Relaxed crystal structures

V5S4 (I4/m), relaxed in PBE:
{"group": "I4/m", "cell": {"a": 8.972, "c": 3.163}, "sites": [["V", "2a", 0, 0, 0], ["V", "8h", 0.2997, 0.3793, 0], ["S", "8h", 0.0631, 0.2715, 0]]}

V3S (I-42m), relaxed in PBE:
{"group": "I-42m", "cell": {"a": 9.44, "c": 4.547}, "sites": [["V", "8i", 0.0914, 0.0914, 0.2382], ["V", "8i", 0.1997, 0.1997, 0.7373], ["V", "8f", 0.3577, 0, 0], ["S", "8g", 0.2888, 0, 0.5]]}

V2BS (P63/mmc), relaxed in PBE:
{"group": "P6_3/mmc", "cell": {"a": 3.161, "c": 10.732}, "sites": [["V", "4f", "1/3", "2/3", 0.1025], ["S", "2d", "1/3", "2/3", 0.75], ["B", "2a", 0, 0, 0]]}

VB (Fm-3m), relaxed in PBE:
{"group": "Fm-3m", "cell": {"a": 4.281}, "sites": [["V", "4a", 0, 0, 0], ["B", "4b", 0.5, 0.5, 0.5]]}

TiV2S3 (P63/mmc), relaxed in PBE:
{"group": "P6_3/mmc", "cell": {"a": 3.213, "c": 18.652}, "sites": [["Ti", "2a", 0, 0, 0], ["V", "4e", 0, 0, 0.1696], ["S", "4f", "1/3", "2/3", 0.0864], ["S", "2d", "1/3", "2/3", 0.75]]}

VS (P63/mmc), relaxed in PBE:
{"group": "P6_3/mmc", "cell": {"a": 3.169, "c": 6.115}, "sites": [["V", "2a", 0, 0, 0], ["S", "2c", "1/3", "2/3", 0.25]]}

V7S8 (P-3m1), relaxed in PBE:
{"group": "P-3m1", "cell": {"a": 6.558, "c": 5.946}, "sites": [["V", "1a", 0, 0, 0], ["V", "3e", 0.5, 0, 0], ["V", "3f", 0.5, 0, 0.5], ["S", "6i", 0.1646, 0.8354, 0.2506], ["S", "2d", "1/3", "2/3", 0.7498]]}

V3B2S2 (P-3m1), relaxed in PBE:
{"group": "P-3m1", "cell": {"a": 3.082, "c": 9.218}, "sites": [["V", "1a", 0, 0, 0], ["V", "2c", 0, 0, 0.343], ["S", "2d", "1/3", "2/3", 0.1689], ["B", "2d", "1/3", "2/3", 0.5005]]}

V5B4S4 (P2/m), relaxed in PBE:
{"group": "P2/m", "cell": {"a": 5.358, "b": 3.075, "c": 9.112, "beta": 90.41}, "sites": [["V", "1a", 0, 0, 0], ["V", "2m", 0.0032, 0, 0.3412], ["V", "2n", 0.4934, 0.5, 0.34], ["S", "2m", 0.331, 0, 0.1714], ["S", "2n", 0.8209, 0.5, 0.166], ["B", "2m", 0.3333, 0, 0.5], ["B", "2n", 0.834, 0.5, 0.497]]}

V7B6S6 (P-31m), relaxed in PBE:
{"group": "P-31m", "cell": {"a": 5.341, "c": 9.109}, "sites": [["V", "1a", 0, 0, 0], ["V", "2e", 0, 0, 0.3391], ["V", "4h", "1/3", "2/3", 0.3394], ["S", "6k", 0.3371, 0, 0.1709], ["B", "6k", 0.3332, 0, 0.4982]]}

V5B4S4 (C2/m), relaxed in PBE:
{"group": "I2/m", "cell": {"a": 5.353, "b": 3.076, "c": 18.226, "beta": 90.47}, "sites": [["V", "2a", 0, 0, 0], ["V", "4i", 0.0008, 0, 0.1708], ["V", "4i", 0.0048, 0, 0.3303], ["S", "4i", 0.3302, 0, 0.0861], ["S", "4i", 0.3204, 0, 0.5825], ["B", "4i", 0.3335, 0, 0.2496], ["B", "4i", 0.334, 0, 0.7491]]}

V5B4S4 (Pm), relaxed in PBE:
{"group": "Pm", "cell": {"a": 5.341, "b": 3.083, "c": 9.501, "beta": 101.22}, "sites": [["V", "1a", 0, 0, 0], ["V", "1a", 0.1137, 0, 0.3293], ["V", "1b", 0.6041, 0.5, 0.327], ["V", "1a", 0.2205, 0, 0.6422], ["V", "1b", 0.7101, 0.5, 0.6391], ["S", "1a", 0.3865, 0, 0.1627], ["S", "1b", 0.8683, 0.5, 0.1524], ["S", "1a", 0.6106, 0, 0.8059], ["S", "1b", 0.0985, 0.5, 0.8113], ["B", "1a", 0.4942, 0, 0.4841], ["B", "1b", -0.0054, 0.5, 0.4837], ["B", "1a", 0.8283, 0, 0.4835], ["B", "1b", 0.3249, 0.5, 0.4829]]}

V5B4S4 (Imm2), relaxed in PBE:
{"group": "Imm2", "cell": {"a": 3.065, "b": 18.352, "c": 5.321}, "sites": [["V", "2a", 0, 0, 0], ["V", "4d", 0, 0.1711, -0.0032], ["V", "4d", 0, 0.3295, 0.9881], ["S", "4d", 0, 0.0867, 0.3262], ["S", "4d", 0, 0.42, 0.3152], ["B", "4d", 0, 0.2512, 0.325], ["B", "4d", 0, 0.25, 0.6571]]}

V7B6S6 (R-3), relaxed in PBE:
{"group": "R-3", "cell": {"a": 5.342, "c": 27.323}, "sites": [["V", "3a", 0, 0, 0], ["V", "6c", 0, 0, 0.1131], ["V", "6c", 0, 0, 0.4464], ["V", "6c", 0, 0, 0.7798], ["S", "18f", 0.3368, 0, 0.057], ["B", "18f", 0.3327, -0.0002, 0.166]]}
